Relaxed surfaces of Pt3V2 (Immm)

Miller indices refer to the conventional cell with roughly a = 2.7 Å, b = 13.8 Å, c = 3.8 Å. A slab's termination, or an adsorbate's site, needn't be the most stable one. Unless it was free, the lattice is the bulk crystal's, which may come from another functional.

A (101) slab (12 Pt and 8 V atoms), relaxed in RPBE:
20
Lattice="4.7449 0 0 -2.3724 7.0003 0 0 0 21.2759" pbc="T T F"
Pt 4.505 0 7.338
V 2.266 1.496 7.338
Pt -0.116 2.733 7.269
Pt 2.257 4.268 7.269
V -0.106 5.504 7.338
Pt 1.635 0 9.46
V 3.998 1.465 9.506
Pt 1.597 2.719 9.515
Pt -0.775 4.281 9.515
V 1.625 5.536 9.506
Pt 3.133 0 11.813
V 0.773 1.464 11.773
Pt 3.172 2.72 11.76
Pt 0.8 4.28 11.76
V -1.6 5.536 11.773
Pt 0.26 0 13.939
V 2.498 1.496 13.935
V 0.125 5.504 13.935
Pt 0.136 2.733 14.007
Pt 2.508 4.267 14.007

A (101) slab with H added as an adsorbate (1 H, 24 Pt and 16 V atoms, net moment 0.2 μB), relaxed in RPBE with the first 20 atoms held:
41
Lattice="2.3724 7.0003 0 -9.4897 0 0 0 0 21.2759" pbc="T T F"
Pt -4.861 2.733 6.019
Pt -0.116 2.733 6.019
Pt -7.233 4.268 6.019
Pt -2.488 4.268 6.019
Pt -4.985 0 6.088
Pt -0.24 0 6.088
V -7.224 1.496 6.088
V -2.479 1.496 6.088
V -4.851 5.504 6.088
V -0.106 5.504 6.088
Pt -7.855 0 8.21
Pt -3.11 0 8.21
V -5.492 1.465 8.256
V -0.747 1.465 8.256
Pt -7.893 2.719 8.265
Pt -3.148 2.719 8.265
Pt -5.52 4.281 8.265
Pt -0.775 4.281 8.265
V -3.12 5.536 8.256
V 1.625 5.536 8.256
V -8.723 1.474 10.517
V -3.98 1.461 10.518
Pt -6.324 2.721 10.505
Pt -1.584 2.725 10.507
Pt -3.955 4.279 10.507
Pt 0.791 4.277 10.505
V -6.349 5.526 10.518
V -1.608 5.54 10.52
Pt -6.386 0 10.576
Pt -1.57 0.001 10.563
Pt -9.361 -0.001 12.72
Pt -4.498 0.001 12.675
V -7.011 1.498 12.688
V -2.289 1.513 12.676
Pt 0.094 2.755 12.749
V -4.643 5.501 12.691
V 0.088 5.489 12.675
Pt -4.64 2.73 12.756
Pt -7.014 4.244 12.75
Pt -2.277 4.27 12.754
H -7.942 0.003 13.741

A (101) slab with H added as an adsorbate (1 H, 24 Pt and 16 V atoms, net moment 0.9 μB), relaxed in RPBE with the first 20 atoms held:
41
Lattice="2.3724 7.0003 0 -9.4897 0 0 0 0 21.2759" pbc="T T F"
Pt -4.861 2.733 6.019
Pt -0.116 2.733 6.019
Pt -7.233 4.268 6.019
Pt -2.488 4.268 6.019
Pt -4.985 0 6.088
Pt -0.24 0 6.088
V -7.224 1.496 6.088
V -2.479 1.496 6.088
V -4.851 5.504 6.088
V -0.106 5.504 6.088
Pt -7.855 0 8.21
Pt -3.11 0 8.21
V -5.492 1.465 8.256
V -0.747 1.465 8.256
Pt -7.893 2.719 8.265
Pt -3.148 2.719 8.265
Pt -5.52 4.281 8.265
Pt -0.775 4.281 8.265
V -3.12 5.536 8.256
V 1.625 5.536 8.256
Pt -1.605 0.001 10.53
V -8.711 1.457 10.526
V -3.959 1.455 10.54
Pt -6.319 2.714 10.515
Pt -1.573 2.725 10.505
Pt -3.951 4.283 10.516
Pt 0.804 4.278 10.505
V -6.336 5.541 10.532
V -1.59 5.547 10.535
Pt -3.948 6.999 10.534
Pt -9.293 0 12.673
V -7.019 1.46 12.696
V -2.278 1.484 12.657
Pt 0.139 2.729 12.747
V -4.652 5.539 12.696
V 0.101 5.517 12.659
Pt -4.46 0.001 12.777
Pt -4.619 2.747 12.758
Pt -6.986 4.268 12.753
Pt -2.237 4.255 12.752
H -3.857 6.999 13.628

A (101) slab with H added as an adsorbate (1 H, 24 Pt and 16 V atoms), relaxed in RPBE with the first 20 atoms held:
41
Lattice="2.3724 7.0003 0 -9.4897 0 0 0 0 21.2759" pbc="T T F"
Pt -4.861 2.733 6.019
Pt -0.116 2.733 6.019
Pt -7.233 4.268 6.019
Pt -2.488 4.268 6.019
Pt -4.985 0 6.088
Pt -0.24 0 6.088
V -7.224 1.496 6.088
V -2.479 1.496 6.088
V -4.851 5.504 6.088
V -0.106 5.504 6.088
Pt -7.855 0 8.21
Pt -3.11 0 8.21
V -5.492 1.465 8.256
V -0.747 1.465 8.256
Pt -7.893 2.719 8.265
Pt -3.148 2.719 8.265
Pt -5.52 4.281 8.265
Pt -0.775 4.281 8.265
V -3.12 5.536 8.256
V 1.625 5.536 8.256
Pt -1.609 0.003 10.55
V -8.718 1.475 10.52
V -3.971 1.461 10.516
Pt -6.298 2.725 10.526
Pt -1.58 2.726 10.518
Pt -3.937 4.288 10.505
Pt 0.798 4.279 10.508
V -6.344 5.537 10.516
V -1.6 5.54 10.526
Pt -6.364 0.005 10.552
Pt -9.25 0 12.678
V -7.01 1.486 12.682
V -2.241 1.466 12.686
V -4.636 5.524 12.673
V 0.108 5.5 12.673
Pt -2.139 6.996 12.674
Pt -4.658 2.746 12.793
Pt 0.137 2.725 12.755
Pt -7.005 4.28 12.75
Pt -2.219 4.277 12.797
H -3.25 2.898 13.812

A (101) slab with S added as an adsorbate (24 Pt, 1 S and 16 V atoms, net moment 0.3 μB), relaxed in RPBE with the first 20 atoms held:
41
Lattice="2.3724 7.0003 0 -9.4897 0 0 0 0 21.2759" pbc="T T F"
Pt -4.861 2.733 6.019
Pt -0.116 2.733 6.019
Pt -7.233 4.268 6.019
Pt -2.488 4.268 6.019
Pt -4.985 0 6.088
Pt -0.24 0 6.088
V -7.224 1.496 6.088
V -2.479 1.496 6.088
V -4.851 5.504 6.088
V -0.106 5.504 6.088
Pt -7.855 0 8.21
Pt -3.11 0 8.21
V -5.492 1.465 8.256
V -0.747 1.465 8.256
Pt -7.893 2.719 8.265
Pt -3.148 2.719 8.265
Pt -5.52 4.281 8.265
Pt -0.775 4.281 8.265
V -3.12 5.536 8.256
V 1.625 5.536 8.256
Pt -6.296 0.003 10.536
V -8.715 1.453 10.507
V -3.975 1.472 10.516
Pt -6.321 2.727 10.503
Pt -1.57 2.713 10.493
Pt -3.938 4.28 10.5
Pt 0.791 4.28 10.498
V -6.345 5.545 10.512
V -1.6 5.53 10.511
Pt 0.694 6.997 10.643
Pt -9.199 0.001 12.663
V -7.019 1.513 12.662
Pt 0.114 2.738 12.748
Pt -4.638 2.768 12.736
Pt -2.252 4.225 12.737
Pt -7.015 4.267 12.747
V -4.645 5.493 12.66
Pt -2.312 7 12.733
V -2.218 1.521 12.782
V 0.15 5.473 12.789
S -2.966 0.002 14.38

A (101) slab with S added as an adsorbate (24 Pt, 1 S and 16 V atoms, net moment 4.7 μB), relaxed in RPBE with the first 20 atoms held:
41
Lattice="2.3724 7.0003 0 -9.4897 0 0 0 0 21.2759" pbc="T T F"
Pt -4.861 2.733 6.019
Pt -0.116 2.733 6.019
Pt -7.233 4.268 6.019
Pt -2.488 4.268 6.019
Pt -4.985 0 6.088
Pt -0.24 0 6.088
V -7.224 1.496 6.088
V -2.479 1.496 6.088
V -4.851 5.504 6.088
V -0.106 5.504 6.088
Pt -7.855 0 8.21
Pt -3.11 0 8.21
V -5.492 1.465 8.256
V -0.747 1.465 8.256
Pt -7.893 2.719 8.265
Pt -3.148 2.719 8.265
Pt -5.52 4.281 8.265
Pt -0.775 4.281 8.265
V -3.12 5.536 8.256
V 1.625 5.536 8.256
V -3.94 1.476 10.522
Pt -6.296 2.726 10.495
Pt -1.545 2.707 10.506
Pt -3.911 4.275 10.493
Pt 0.815 4.293 10.51
V -1.568 5.529 10.522
Pt -3.945 6.999 10.504
Pt -1.583 0 10.566
V -8.679 1.44 10.561
V -6.308 5.557 10.56
Pt -4.569 0.008 12.631
V -6.995 1.502 12.647
V -4.62 5.494 12.649
Pt -4.569 2.744 12.74
Pt -6.949 4.22 12.748
V -2.253 1.541 12.781
Pt 0.154 2.767 12.756
Pt -2.212 4.275 12.754
V 0.11 5.463 12.772
Pt -6.737 6.994 12.808
S 0.819 6.993 14.338
